Relaxed structures from a DFT study of Mn on Ga's site at the I1 stacking fault on (0001) in GaN (P63mc)

They can include metastable forms and reference structures, such as a clean host or a free molecule. Learned potentials proposed many of the starting structures, and made any amorphous part.

A guest at one site (Ga107MnN108, charge -1, net moment 5 μB), relaxed in r2SCAN:
216
Lattice="9.551 -5.5143 0 0 11.0286 0 -1.5918 0.9191 23.3344" pbc="T T T"
Ga 3.183 0.006 0.004
Ga 1.597 2.754 0.004
Ga 4.77 2.754 0.004
N 7.957 -2.756 1.955
N 0 0 1.954
N 3.183 -0.014 1.974
N 6.366 0 1.954
N 1.58 2.764 1.974
N 4.787 2.764 1.974
N 7.961 2.758 1.955
N -0.002 5.515 1.955
N 3.183 5.513 1.954
N 6.369 5.515 1.955
N 1.591 8.269 1.955
N 4.775 8.269 1.955
Ga 6.367 -3.676 2.586
Ga 4.776 -0.922 2.59
Ga 7.958 -0.919 2.585
Ga -0.003 1.838 2.59
Ga 3.183 1.838 2.571
Ga 6.37 1.838 2.591
Ga 1.59 4.597 2.59
Ga 4.777 4.597 2.59
Ga 7.96 4.596 2.585
Ga 0 7.352 2.586
Ga 3.183 7.351 2.585
Ga 1.591 10.107 2.59
N 6.367 -3.676 4.545
N 4.778 -0.921 4.549
N 7.959 -0.92 4.545
N -0.003 1.836 4.549
N 3.183 1.838 4.54
N 6.37 1.836 4.549
N 1.592 4.598 4.549
N 4.775 4.598 4.549
N 7.958 4.595 4.545
N 0 7.352 4.545
N 3.183 7.353 4.545
N 1.589 10.108 4.549
Ga 4.775 -2.758 5.18
Ga 7.958 -2.757 5.18
Ga 3.183 0.001 5.174
Ga 6.368 -0.001 5.181
Ga 1.593 2.756 5.175
Ga 4.774 2.756 5.174
Ga 7.96 2.757 5.18
Ga -0.001 5.514 5.18
Ga 3.183 5.515 5.181
Ga 6.368 5.514 5.18
Ga 1.591 8.271 5.18
Ga -0.002 11.028 5.181
N 7.958 -2.757 7.135
N -0.001 0 7.136
N 3.183 0 7.132
N 6.367 -0.001 7.136
N 1.591 2.757 7.133
N 4.775 2.757 7.132
N 7.959 2.757 7.135
N -0.001 5.514 7.135
N 3.183 5.514 7.136
N 6.368 5.514 7.135
N 1.592 8.27 7.135
N 4.775 8.27 7.135
Ga 6.367 -3.676 7.773
Ga 1.592 -0.919 7.771
Ga 4.775 -0.919 7.771
Ga 7.959 -0.919 7.773
Ga 0 1.838 7.771
Ga 3.183 1.838 7.77
Ga 6.367 1.838 7.771
Ga 1.591 4.594 7.771
Ga 4.775 4.594 7.771
Ga 7.959 4.595 7.773
Ga 0 7.352 7.773
Ga 3.183 7.352 7.773
N 6.367 -3.676 9.725
N 1.592 -0.919 9.723
N 4.775 -0.919 9.724
N 7.959 -0.92 9.725
N 0 1.838 9.724
N 3.183 1.838 9.723
N 6.367 1.838 9.724
N 1.591 4.595 9.724
N 4.775 4.595 9.723
N 7.959 4.595 9.725
N 0 7.352 9.725
N 3.183 7.352 9.725
Ga 4.775 -2.757 10.364
Ga 7.959 -2.757 10.364
Ga 0 0 10.364
Ga 3.183 0 10.363
Ga 6.367 0 10.363
Ga 1.592 2.757 10.364
Ga 4.775 2.757 10.363
Ga 7.959 2.757 10.364
Ga 0 5.514 10.364
Ga 3.183 5.514 10.364
Ga 6.367 5.514 10.363
Ga 1.592 8.272 10.363
N 4.775 -2.757 12.314
N 7.959 -2.757 12.315
N 0 -0.001 12.314
N 3.183 0 12.314
N 6.367 -0.001 12.313
N 1.592 2.757 12.314
N 4.775 2.757 12.314
N 7.959 2.757 12.314
N 0 5.514 12.315
N 3.184 5.514 12.314
N 6.367 5.514 12.313
N 1.591 8.272 12.313
Ga 3.183 -1.839 12.962
Ga 6.367 -1.838 12.962
Ga 1.592 0.919 12.964
Ga 4.776 0.918 12.961
Ga 7.958 0.919 12.962
Ga 0 3.675 12.964
Ga 3.183 3.676 12.964
Ga 6.367 3.676 12.962
Ga 1.592 6.434 12.961
Ga 4.776 6.433 12.962
Ga 7.958 6.432 12.961
Ga 0 9.19 12.962
N 6.366 -1.837 14.907
N 1.591 0.918 14.908
N 4.777 0.918 14.905
N 7.957 0.919 14.907
N 0 3.676 14.909
N 3.183 3.676 14.908
N 6.368 3.677 14.907
N 1.591 6.435 14.905
N 4.777 6.434 14.907
N 7.957 6.432 14.905
N 0 9.188 14.907
N 3.183 9.188 14.907
Ga 4.775 -2.757 15.558
Ga 7.957 -2.759 15.555
Ga 3.185 -0.001 15.555
Ga 6.367 -0.001 15.559
Ga 1.592 2.757 15.566
Ga 4.777 2.755 15.555
Ga 7.959 2.757 15.558
Ga 0 5.516 15.555
Ga 3.183 5.516 15.555
Ga 6.367 5.514 15.559
Ga 1.591 8.271 15.559
Ga -0.002 11.028 15.555
N 4.775 -2.758 17.502
N 7.952 -2.762 17.493
N 3.191 -0.004 17.493
N 6.37 -0.002 17.505
N 1.592 2.757 17.506
N 4.782 2.752 17.493
N 7.959 2.757 17.502
N 0 5.523 17.493
N 3.183 5.523 17.493
N 6.364 5.512 17.505
N 1.592 8.274 17.505
N -0.008 11.024 17.493
Ga 7.96 -4.595 18.151
Ga 3.185 -1.837 18.154
Ga 6.368 -1.841 18.154
Ga 1.591 0.908 18.157
Ga 4.774 0.919 18.151
Ga 7.961 0.919 18.154
Ga -0.009 3.681 18.157
Ga 3.192 3.681 18.157
Ga 6.366 3.674 18.154
Ga 1.591 6.432 18.151
Ga 4.773 6.433 18.154
Ga -0.002 9.192 18.154
N 7.96 -4.595 20.1
N 6.348 -1.835 20.102
N 1.592 0.811 20.062
N 4.774 0.919 20.1
N 7.947 0.933 20.102
N -0.093 3.73 20.062
N 3.276 3.73 20.062
N 6.386 3.679 20.102
N 1.592 6.432 20.1
N 4.787 6.448 20.102
N -0.007 9.172 20.102
N 3.19 9.172 20.102
Ga 4.775 -2.757 20.743
Ga 7.959 -2.746 20.733
Ga 0.009 -0.005 20.733
Ga 3.174 -0.005 20.733
Ga 6.365 0.001 20.735
Mn 1.591 2.757 20.749
Ga 4.775 2.768 20.733
Ga 7.959 2.757 20.743
Ga -0.01 5.508 20.733
Ga 3.193 5.508 20.733
Ga 6.369 5.515 20.735
Ga 1.592 8.269 20.735
N 4.775 -2.757 22.701
N 7.956 -2.755 22.697
N 3.183 -0.004 22.697
N 6.366 0.001 22.695
N 4.778 2.759 22.697
N 7.959 2.757 22.701
N -0.004 5.516 22.697
N 3.187 5.516 22.697
N 6.368 5.515 22.695
N 1.592 8.27 22.695
N 0 11.025 22.697
N 1.592 2.757 22.814
Ga 3.183 -1.837 23.329
Ga 6.368 -1.838 23.329
Ga -1.588 0.921 23.325
Ga 4.771 0.921 23.325
Ga 6.366 3.676 23.329
Ga -1.592 6.432 23.329
Ga 1.592 6.428 23.325
Ga 4.775 6.432 23.329
Ga 0.001 9.191 23.329

A guest at one site (Ga107MnN108, charge -1, net moment 5 μB), relaxed in r2SCAN:
216
Lattice="9.551 -5.5143 0 0 11.0286 0 -1.5918 0.9191 23.3344" pbc="T T T"
N 4.775 -2.757 1.944
N 7.959 -2.758 1.945
N -0.001 0 1.945
N 3.183 0 1.944
N 6.366 0 1.943
N 1.591 2.757 1.944
N 4.775 2.756 1.944
N 7.959 2.757 1.944
N 0 5.514 1.945
N 3.183 5.514 1.945
N 6.367 5.514 1.943
N 1.591 8.271 1.943
Ga 4.776 -0.919 2.59
Ga 7.958 -0.919 2.589
Ga 0 1.838 2.592
Ga 3.183 1.838 2.591
Ga 6.367 1.837 2.59
Ga 1.592 4.594 2.592
Ga 4.776 4.595 2.589
Ga 7.958 4.595 2.59
Ga 0 7.353 2.59
Ga 3.183 7.353 2.59
Ga 6.367 7.352 2.59
Ga 1.592 10.108 2.589
N 4.777 -0.92 4.535
N 7.957 -0.918 4.533
N 0 1.838 4.536
N 3.183 1.838 4.536
N 6.368 1.837 4.535
N 1.592 4.595 4.537
N 4.777 4.596 4.533
N 7.957 4.594 4.535
N 0 7.354 4.535
N 3.183 7.354 4.535
N 6.366 7.351 4.535
N 1.592 10.107 4.533
Ga 4.775 -2.758 5.186
Ga 7.957 -2.756 5.183
Ga 3.183 -0.002 5.183
Ga 6.367 0 5.187
Ga 1.592 2.757 5.194
Ga 4.777 2.758 5.183
Ga 7.959 2.757 5.186
Ga -0.002 5.515 5.183
Ga 3.185 5.515 5.183
Ga 6.367 5.514 5.187
Ga 1.592 8.271 5.187
Ga 0 11.026 5.183
N 4.775 -2.758 7.13
N 7.952 -2.753 7.121
N 3.183 -0.009 7.121
N 6.364 0.001 7.133
N 1.592 2.757 7.135
N 4.782 2.761 7.121
N 7.959 2.757 7.13
N -0.008 5.517 7.121
N 3.191 5.517 7.121
N 6.37 5.515 7.133
N 1.592 8.268 7.133
N 0 11.02 7.121
Ga 6.368 -3.674 7.782
Ga 1.592 -0.919 7.778
Ga 4.773 -0.92 7.782
Ga 7.96 -0.92 7.778
Ga -0.009 1.833 7.785
Ga 3.192 1.833 7.785
Ga 6.366 1.84 7.782
Ga 1.592 4.605 7.785
Ga 4.775 4.595 7.778
Ga 7.962 4.595 7.782
Ga -0.002 7.35 7.782
Ga 3.185 7.35 7.782
N 1.592 -0.92 9.727
N 4.786 -0.934 9.73
N 7.959 -0.919 9.727
N -0.09 1.786 9.691
N 3.274 1.785 9.691
N 6.385 1.835 9.73
N 4.776 4.595 9.727
N 7.948 4.581 9.73
N 1.592 4.699 9.691
N 6.35 7.35 9.73
N -0.007 7.368 9.73
N 3.19 7.369 9.73
Ga 4.775 -2.758 10.369
Ga 7.96 -2.767 10.36
Ga -0.007 0.005 10.359
Ga 3.191 0.005 10.359
Ga 6.368 -0.001 10.362
Ga 4.774 2.748 10.359
Mn 1.592 2.757 10.384
Ga 7.959 2.757 10.369
Ga 0.008 5.517 10.359
Ga 3.175 5.517 10.359
Ga 6.366 5.513 10.362
Ga 1.592 8.272 10.362
N 4.775 -2.758 12.329
N 7.955 -2.756 12.326
N 3.183 -0.004 12.326
N 6.365 0.001 12.324
N 4.778 2.759 12.326
N 7.959 2.757 12.329
N -0.004 5.516 12.326
N 3.186 5.516 12.326
N 6.368 5.515 12.324
N 1.591 8.269 12.324
N -0.001 11.024 12.326
N 1.591 2.757 12.451
Ga 7.963 -4.593 12.958
Ga 3.182 -1.837 12.96
Ga 6.368 -1.838 12.96
Ga 1.591 0.924 12.969
Ga 4.771 0.921 12.958
Ga 7.959 0.917 12.96
Ga 0.004 3.673 12.969
Ga 3.178 3.673 12.969
Ga 6.365 3.676 12.96
Ga 1.591 6.428 12.958
Ga 4.774 6.432 12.96
Ga 0 9.191 12.96
N 7.959 -4.595 14.92
N 6.365 -1.837 14.92
N 1.591 0.904 14.939
N 4.774 0.919 14.92
N 7.957 0.92 14.92
N -0.013 3.683 14.939
N 3.195 3.683 14.939
N 6.369 3.677 14.92
N 1.591 6.432 14.92
N 4.777 6.434 14.92
N -0.001 9.188 14.92
N 3.183 9.188 14.92
Ga 1.591 2.757 15.535
Ga 4.775 -2.758 15.551
Ga 7.956 -2.757 15.556
Ga 3.184 -0.003 15.556
Ga 6.366 0 15.551
Ga 4.777 2.758 15.556
Ga 7.959 2.757 15.551
Ga -0.003 5.516 15.556
Ga 3.185 5.516 15.556
Ga 6.368 5.515 15.551
Ga 1.591 8.27 15.551
Ga -0.001 11.026 15.556
N 4.775 -2.758 17.51
N 7.956 -2.759 17.515
N 3.186 -0.002 17.515
N 6.367 -0.001 17.51
N 1.591 2.757 17.505
N 4.778 2.755 17.515
N 7.959 2.757 17.51
N -0.001 5.517 17.515
N 3.183 5.517 17.514
N 6.366 5.514 17.51
N 1.591 8.272 17.51
N -0.003 11.027 17.515
Ga 6.366 -1.838 18.145
Ga 1.591 0.92 18.139
Ga 4.776 0.918 18.146
Ga 7.958 0.919 18.145
Ga 0.001 3.675 18.139
Ga 3.182 3.675 18.139
Ga 6.367 3.676 18.145
Ga 1.591 6.434 18.146
Ga 4.775 6.433 18.145
Ga 7.957 6.432 18.146
Ga -0.001 9.189 18.145
Ga 3.183 9.189 18.145
N 6.366 -1.838 20.1
N 1.591 0.919 20.097
N 4.775 0.918 20.101
N 7.958 0.919 20.1
N -0.001 3.676 20.098
N 3.183 3.676 20.097
N 6.367 3.676 20.1
N 1.591 6.433 20.101
N 4.776 6.433 20.1
N 7.958 6.433 20.101
N 0 9.189 20.1
N 3.183 9.189 20.1
Ga 4.775 -2.757 20.738
Ga 7.959 -2.757 20.736
Ga 0 0 20.736
Ga 3.182 0 20.736
Ga 6.367 0 20.738
Ga 1.591 2.757 20.735
Ga 4.775 2.757 20.736
Ga 7.959 2.757 20.738
Ga -0.001 5.513 20.736
Ga 3.183 5.513 20.736
Ga 6.367 5.514 20.738
Ga 1.591 8.271 20.738
N 4.775 -2.757 22.689
N 7.959 -2.757 22.689
N 0 0 22.689
N 3.183 0 22.688
N 6.367 -0.001 22.69
N 1.591 2.757 22.688
N 4.775 2.757 22.688
N 7.959 2.757 22.689
N -0.001 5.514 22.688
N 3.183 5.514 22.689
N 6.367 5.514 22.69
N 1.591 8.271 22.69
Ga 3.183 -1.838 23.33
Ga 6.367 -1.839 23.331
Ga -1.592 0.919 23.33
Ga 1.591 0.919 23.33
Ga 4.775 0.919 23.329
Ga 0 3.676 23.33
Ga 3.183 3.676 23.33
Ga 6.367 3.676 23.33
Ga -1.592 6.433 23.331
Ga 1.591 6.433 23.33
Ga 4.775 6.433 23.33
Ga 0 9.19 23.33

A guest at one site (Ga107MnN108, charge -1, net moment 5 μB), relaxed in r2SCAN:
216
Lattice="9.551 -5.5143 0 0 11.0286 0 -1.5918 0.9191 23.3344" pbc="T T T"
N 4.776 -2.757 1.946
N 7.959 -2.757 1.947
N 0 0 1.946
N 3.184 0 1.946
N 6.367 0 1.946
N 1.592 2.757 1.946
N 4.775 2.757 1.946
N 7.959 2.757 1.947
N 0 5.514 1.947
N 3.184 5.514 1.947
N 6.368 5.514 1.947
N 1.592 8.272 1.946
Ga 6.368 -3.676 2.588
Ga 1.592 -0.919 2.588
Ga 4.776 -0.919 2.588
Ga 7.959 -0.919 2.588
Ga 0 1.838 2.588
Ga 3.184 1.838 2.588
Ga 6.367 1.838 2.587
Ga 1.592 4.595 2.589
Ga 4.776 4.595 2.588
Ga 7.96 4.595 2.589
Ga 0.001 7.353 2.588
Ga 3.184 7.353 2.587
N 6.368 -3.676 4.536
N 1.592 -0.919 4.537
N 4.776 -0.919 4.537
N 7.96 -0.92 4.536
N 0 1.838 4.537
N 3.184 1.838 4.537
N 6.367 1.838 4.536
N 1.592 4.595 4.538
N 4.775 4.594 4.536
N 7.959 4.595 4.538
N 0.001 7.353 4.536
N 3.184 7.353 4.536
Ga 4.776 -2.758 5.182
Ga 7.96 -2.757 5.184
Ga 0 0 5.184
Ga 3.184 0 5.183
Ga 6.369 0 5.182
Ga 1.592 2.757 5.184
Ga 4.775 2.757 5.184
Ga 7.959 2.756 5.182
Ga -0.001 5.515 5.182
Ga 3.185 5.515 5.182
Ga 6.366 5.514 5.182
Ga 1.592 8.272 5.184
N 7.959 -2.757 7.13
N 3.185 -0.001 7.128
N 6.371 0 7.126
N 1.592 2.758 7.128
N 4.776 2.757 7.13
N 7.958 2.754 7.126
N -0.002 5.516 7.127
N 3.186 5.517 7.126
N 6.364 5.515 7.127
N 1.592 8.271 7.13
N 4.777 8.268 7.126
N -0.001 11.028 7.128
Ga 6.368 -3.677 7.78
Ga 1.592 -0.918 7.781
Ga 4.78 -0.921 7.773
Ga 7.961 -0.919 7.78
Ga 0.001 1.837 7.781
Ga 3.183 1.837 7.781
Ga 6.367 1.837 7.78
Ga 1.592 4.6 7.773
Ga 4.774 4.595 7.78
Ga 7.956 4.593 7.773
Ga 0 7.354 7.78
Ga 3.184 7.354 7.78
N 1.592 -0.918 9.722
N 4.788 -0.926 9.708
N 7.964 -0.92 9.726
N 0.001 1.837 9.722
N 3.183 1.837 9.722
N 6.365 1.834 9.726
N 1.592 4.61 9.708
N 4.771 4.594 9.725
N 7.947 4.588 9.708
N 6.371 7.349 9.725
N -0.001 7.357 9.726
N 3.185 7.357 9.726
Ga 4.78 -2.755 10.372
Ga 7.965 -2.761 10.374
Ga 3.192 -0.005 10.377
Ga 6.368 -0.005 10.372
Ga 1.592 2.766 10.377
Ga 4.77 2.754 10.374
Ga 7.955 2.759 10.372
Ga 0.004 5.517 10.372
Ga 3.18 5.517 10.372
Ga 6.367 5.509 10.372
Ga 1.592 8.278 10.374
Ga -0.008 11.024 10.377
N 7.961 -2.758 12.324
N 3.273 -0.052 12.285
N 6.386 -0.005 12.322
N 7.946 2.744 12.322
N 4.774 2.756 12.324
N 1.592 2.86 12.285
N -0.005 5.532 12.322
N 3.189 5.532 12.322
N 6.349 5.509 12.322
N 1.592 8.273 12.324
N 4.789 8.258 12.322
N -0.089 10.977 12.285
Ga 3.194 -1.832 12.956
Ga 6.371 -1.84 12.96
Mn 1.592 0.919 12.961
Ga 4.775 0.907 12.956
Ga 7.959 0.919 12.963
Ga 0.011 3.682 12.956
Ga 3.173 3.682 12.956
Ga 6.364 3.674 12.96
Ga 1.592 6.437 12.96
Ga 4.776 6.433 12.963
Ga 7.96 6.421 12.956
Ga -0.01 9.197 12.956
N 3.187 -1.84 14.919
N 6.369 -1.839 14.919
N 4.779 0.917 14.919
N 7.959 0.919 14.922
N 0 3.68 14.919
N 3.184 3.68 14.919
N 6.366 3.675 14.919
N 1.592 6.435 14.919
N 4.776 6.433 14.922
N 7.956 6.431 14.919
N -0.003 9.189 14.919
N 1.592 0.919 15.029
Ga 7.964 -2.76 15.547
Ga 4.771 2.754 15.547
Ga 1.592 8.277 15.547
Ga 4.775 -2.756 15.551
Ga 0.007 0.004 15.559
Ga 3.177 0.004 15.559
Ga 6.366 0 15.551
Ga 1.592 2.749 15.559
Ga 7.96 2.758 15.551
Ga 0.001 5.513 15.551
Ga 3.183 5.513 15.551
Ga 6.369 5.514 15.551
N 4.778 -2.759 17.512
N 7.96 -2.758 17.511
N 3.195 -0.007 17.529
N 6.37 -0.001 17.512
N 1.592 2.77 17.529
N 4.775 2.757 17.511
N 7.958 2.756 17.512
N 0 5.516 17.512
N 3.184 5.516 17.512
N 6.365 5.513 17.512
N 1.592 8.272 17.511
N -0.011 11.022 17.529
Ga 3.185 -1.84 18.147
Ga 6.369 -1.839 18.142
Ga 1.592 0.919 18.128
Ga 4.778 0.918 18.147
Ga 7.959 0.919 18.143
Ga 0 3.678 18.147
Ga 3.184 3.678 18.147
Ga 6.366 3.675 18.142
Ga 1.592 6.435 18.142
Ga 4.776 6.433 18.143
Ga 7.957 6.433 18.147
Ga -0.002 9.189 18.147
N 7.957 -4.594 20.106
N 6.367 -1.838 20.101
N 1.592 0.919 20.097
N 4.778 0.92 20.106
N 7.959 0.919 20.102
N -0.002 3.678 20.106
N 3.186 3.677 20.106
N 6.368 3.676 20.101
N 1.592 6.433 20.101
N 4.776 6.433 20.102
N 0 9.187 20.106
N 3.184 9.187 20.106
Ga 4.776 -2.758 20.737
Ga 7.958 -2.757 20.738
Ga 0.001 0.001 20.731
Ga 3.183 0.001 20.731
Ga 6.368 0 20.737
Ga 1.592 2.755 20.731
Ga 4.777 2.758 20.738
Ga 7.959 2.757 20.737
Ga 0 5.515 20.737
Ga 3.184 5.515 20.737
Ga 6.367 5.514 20.737
Ga 1.592 8.27 20.738
N 4.776 -2.758 22.692
N 7.959 -2.757 22.693
N 0 0 22.689
N 3.184 0 22.689
N 6.368 -0.001 22.692
N 1.592 2.757 22.689
N 4.776 2.757 22.693
N 7.959 2.757 22.692
N 0 5.515 22.692
N 3.184 5.515 22.692
N 6.367 5.514 22.692
N 1.592 8.271 22.693
Ga 3.184 -1.838 23.328
Ga 6.368 -1.838 23.33
Ga -1.591 0.918 23.328
Ga 1.592 0.919 23.327
Ga 4.775 0.918 23.328
Ga 0.001 3.676 23.328
Ga 3.183 3.676 23.328
Ga 6.367 3.676 23.33
Ga -1.592 6.433 23.33
Ga 1.592 6.433 23.33
Ga 4.776 6.433 23.33
Ga 0 9.191 23.328

A guest at one site (Ga107MnN108, charge -1, net moment 5 μB), relaxed in r2SCAN:
216
Lattice="9.551 -5.5143 0 0 11.0286 0 -1.5918 0.9191 23.3344" pbc="T T T"
Ga 3.184 0 -0.002
Ga 1.592 2.757 -0.001
Ga 4.775 2.757 -0.002
N 7.958 -2.756 1.942
N 3.184 0 1.943
N 6.369 -0.001 1.94
N 1.592 2.757 1.943
N 4.776 2.757 1.943
N 7.961 2.758 1.942
N -0.002 5.515 1.942
N 3.184 5.516 1.94
N 6.369 5.515 1.942
N 1.592 8.27 1.942
N 4.775 8.27 1.942
N -0.002 11.027 1.94
Ga 6.367 -3.676 2.593
Ga 4.778 -0.92 2.59
Ga 7.959 -0.919 2.594
Ga -0.002 1.837 2.59
Ga 3.184 1.838 2.601
Ga 6.369 1.837 2.59
Ga 1.592 4.597 2.59
Ga 4.775 4.597 2.59
Ga 7.959 4.595 2.594
Ga 0 7.352 2.593
Ga 3.184 7.353 2.594
Ga 1.59 10.109 2.59
N 6.367 -3.676 4.537
N 4.783 -0.923 4.528
N 7.962 -0.921 4.54
N -0.007 1.833 4.528
N 3.184 1.838 4.541
N 6.375 1.833 4.528
N 1.592 4.604 4.528
N 4.775 4.604 4.528
N 7.957 4.594 4.54
N 0 7.352 4.537
N 3.184 7.355 4.54
N 1.584 10.106 4.528
Ga 4.777 -2.755 5.189
Ga 7.96 -2.759 5.189
Ga 0.001 0.001 5.186
Ga 3.184 -0.011 5.191
Ga 6.366 0.001 5.186
Ga 1.583 2.762 5.191
Ga 4.785 2.762 5.191
Ga 7.958 2.755 5.189
Ga 0.002 5.515 5.189
Ga 3.184 5.513 5.186
Ga 6.365 5.514 5.189
Ga 1.59 8.273 5.189
N 7.941 -2.754 7.137
N 3.184 -0.108 7.096
N 0.001 0.001 7.135
N 6.367 0.001 7.135
N 1.499 2.811 7.096
N 4.869 2.811 7.096
N 7.978 2.76 7.137
N -0.012 5.529 7.137
N 3.184 5.513 7.135
N 6.38 5.529 7.137
N 1.585 8.254 7.137
N 4.782 8.254 7.137
Ga 6.367 -3.676 7.778
Ga 1.602 -0.924 7.768
Ga 4.766 -0.924 7.768
Ga 7.957 -0.918 7.77
Ga 0.001 1.849 7.768
Mn 3.184 1.838 7.781
Ga 6.367 1.849 7.768
Ga 1.583 4.589 7.768
Ga 4.785 4.589 7.768
Ga 7.962 4.597 7.77
Ga 3.184 7.35 7.77
Ga 0 7.352 7.778
N 6.368 -3.676 9.736
N 4.775 -0.923 9.732
N 7.958 -0.918 9.73
N -0.003 1.841 9.732
N 6.371 1.841 9.732
N 1.588 4.597 9.732
N 4.78 4.597 9.732
N 7.961 4.596 9.73
N 0 7.353 9.736
N 3.184 7.35 9.73
N 1.593 10.106 9.732
N 3.184 1.838 9.845
Ga 4.774 -2.756 10.362
Ga 7.961 -2.756 10.362
Ga 0.005 0.003 10.356
Ga 3.184 0.008 10.373
Ga 6.363 0.003 10.356
Ga 1.599 2.753 10.373
Ga 4.769 2.753 10.373
Ga 7.958 2.758 10.362
Ga 0 5.513 10.362
Ga 3.184 5.509 10.356
Ga 6.368 5.513 10.362
Ga 1.594 8.272 10.362
N 7.957 -2.755 12.325
N 0.002 0.001 12.322
N 3.184 -0.013 12.345
N 6.366 0.001 12.322
N 1.58 2.764 12.345
N 4.787 2.764 12.345
N 7.962 2.76 12.325
N -0.004 5.515 12.325
N 3.184 5.512 12.322
N 6.371 5.515 12.325
N 1.593 8.268 12.325
N 4.775 8.268 12.325
Ga 7.962 -4.593 12.957
Ga 6.364 -1.837 12.957
Ga 1.595 0.921 12.96
Ga 4.773 0.921 12.96
Ga 7.957 0.921 12.957
Ga -0.005 3.679 12.966
Ga 3.184 3.673 12.96
Ga 6.372 3.679 12.966
Ga 1.591 6.43 12.957
Ga 4.776 6.43 12.957
Ga 0.003 9.192 12.957
Ga 3.184 9.185 12.966
N 7.96 -4.594 14.917
N 6.366 -1.838 14.917
N 1.591 0.919 14.921
N 4.776 0.919 14.921
N 7.958 0.92 14.917
N -0.004 3.678 14.924
N 3.184 3.677 14.921
N 6.371 3.678 14.924
N 1.591 6.432 14.917
N 4.776 6.432 14.917
N 0.001 9.191 14.917
N 3.184 9.186 14.924
Ga 3.184 -0.001 15.55
Ga 4.776 2.758 15.55
Ga 7.957 -2.757 15.552
Ga 0 0 15.551
Ga 6.367 0 15.551
Ga 1.591 2.758 15.55
Ga 7.961 2.758 15.552
Ga -0.001 5.516 15.552
Ga 3.184 5.514 15.551
Ga 6.369 5.516 15.552
Ga 1.591 8.269 15.552
Ga 4.776 8.27 15.552
N 4.776 -2.758 17.507
N 7.958 -2.758 17.507
N -0.001 0 17.507
N 3.184 0 17.507
N 6.368 0 17.507
N 1.591 2.757 17.507
N 4.776 2.757 17.507
N 7.96 2.757 17.507
N 0 5.515 17.507
N 3.184 5.515 17.507
N 6.368 5.515 17.508
N 1.591 8.271 17.508
Ga 7.959 -4.595 18.145
Ga 3.184 -1.838 18.143
Ga 6.367 -1.838 18.145
Ga 1.592 0.919 18.143
Ga 4.775 0.919 18.143
Ga 7.959 0.919 18.145
Ga 0 3.676 18.143
Ga 3.184 3.676 18.143
Ga 6.367 3.676 18.143
Ga 1.592 6.433 18.145
Ga 4.775 6.433 18.145
Ga 0 9.191 18.145
N 7.959 -4.595 20.097
N 3.184 -1.838 20.095
N 6.367 -1.838 20.096
N 1.592 0.919 20.095
N 4.775 0.919 20.095
N 7.959 0.919 20.096
N 0 3.676 20.096
N 3.184 3.676 20.095
N 6.367 3.676 20.095
N 1.592 6.433 20.097
N 4.775 6.433 20.096
N 0 9.191 20.096
Ga 4.775 -2.757 20.737
Ga 7.959 -2.757 20.738
Ga 0 0 20.738
Ga 3.184 0 20.737
Ga 6.367 0 20.737
Ga 1.592 2.757 20.737
Ga 4.775 2.757 20.737
Ga 7.959 2.757 20.737
Ga 0 5.514 20.738
Ga 3.184 5.514 20.738
Ga 6.367 5.514 20.737
Ga 1.592 8.272 20.737
N 4.775 -2.757 22.686
N 7.959 -2.757 22.686
N 0 0 22.686
N 3.184 0 22.686
N 6.368 0 22.685
N 1.592 2.757 22.686
N 4.776 2.757 22.686
N 7.959 2.757 22.686
N 0 5.514 22.686
N 3.184 5.514 22.686
N 6.367 5.514 22.685
N 1.592 8.272 22.685
Ga 7.958 -4.596 23.33
Ga 3.183 -1.839 23.331
Ga 6.367 -1.838 23.331
Ga 4.776 0.919 23.33
Ga 6.368 3.677 23.331
Ga -1.593 6.433 23.331
Ga 1.592 6.434 23.33
Ga 4.776 6.433 23.331
Ga 0 9.19 23.331
